Relaxed point defects in Hf5Al2C3 (R-3m)

Each is one defect in a periodic cell, named by the atoms that it adds and removes. Nearby atoms may have rearranged, and its site needn't be the most stable one. Unless it was free, the lattice is the bulk crystal's, which may come from another functional.

One Al vacancy (Al17C27Hf45), relaxed in r2SCAN:
89
Lattice="-3.2752 3.7819 16.9715 -8.1881 -4.7274 16.9715 -1.6376 -0.9455 33.943" pbc="T T T"
Hf -3.281 -1.895 7.225
Hf -1.668 0.962 7.202
C -1.635 -0.944 8.434
Al -3.271 -1.888 12.064
Al -1.624 0.934 12.053
Hf -4.913 -2.837 14.412
Hf -3.274 0.001 14.412
C -6.553 -3.784 15.594
C -4.912 -0.945 15.591
C -1.638 -0.946 15.594
C -3.276 1.893 15.594
Hf -8.188 -4.727 16.996
Hf -3.275 -1.891 16.966
C -4.928 -2.845 18.361
C -3.276 0.017 18.362
Hf -4.916 -0.945 19.524
Hf -1.636 -0.945 19.523
Hf -6.526 -3.768 19.557
Hf -3.276 1.861 19.557
Al -3.273 -1.89 21.88
Al -6.48 -1.754 21.875
Al -5.005 0.82 21.876
Hf -6.52 -3.764 24.173
Hf -8.187 -0.938 24.195
Hf -4.914 -0.944 24.218
Hf -1.636 -0.945 24.219
Hf -3.276 1.856 24.174
C -8.188 -2.839 25.406
C -4.925 -2.844 25.447
C -3.275 0.015 25.447
C -6.552 0.001 25.459
Hf -8.188 -4.727 26.653
Hf -6.557 -1.895 26.696
Hf -3.275 -1.891 26.702
Hf -4.912 0.954 26.696
Al -6.571 -3.793 29.023
Al -8.191 -0.95 29.033
Al -4.917 -0.939 29.028
Al -1.633 -0.943 29.027
Al -3.278 1.909 29.024
Hf -8.189 -4.728 31.385
Hf -9.827 -1.89 31.386
Hf -6.55 -1.89 31.38
Hf -3.273 -1.89 31.385
Hf -4.911 0.947 31.383
C -8.189 -2.835 32.559
C -4.912 -2.836 32.557
C -6.55 0 32.562
C -3.274 -0.002 32.566
Hf -9.824 -3.779 33.947
Hf -6.551 -3.782 33.943
Hf -8.19 -0.949 33.947
Hf -4.912 -0.949 33.947
C -8.187 -4.727 35.322
C -6.551 -1.892 35.322
C -4.899 0.937 35.333
C -9.831 -1.888 35.367
C -3.27 -1.888 35.367
Hf -8.18 -2.843 36.512
Hf -4.924 -2.843 36.512
Hf -6.552 -0.003 36.496
Hf -3.302 0.014 36.528
Al -9.736 -3.908 38.847
Al -6.549 -3.781 38.845
Al -8.034 -0.953 38.847
Al -5.068 -0.963 38.848
Hf -8.181 -2.84 41.167
Hf -6.55 -0.001 41.19
C -8.185 -4.726 42.43
C -9.828 -1.889 42.377
C -6.55 -1.893 42.431
C -4.899 0.938 42.419
Hf -9.825 -3.774 43.666
Hf -6.55 -3.782 43.674
Hf -8.195 -0.949 43.667
Hf -4.905 -0.949 43.667
Al -8.193 -2.837 46.004
Al -6.547 -0.006 45.999
Hf -9.826 -3.783 48.357
Hf -8.187 -0.946 48.351
C -9.825 -1.892 49.531
Hf -11.46 -2.836 50.919
Hf -8.192 -2.836 50.919
Hf -6.553 0.003 50.918
C -9.826 -3.788 52.338
C -8.189 -0.945 52.293
Hf -9.827 -1.881 53.484
Al -11.527 -2.696 55.818
Hf -11.456 -2.84 60.638
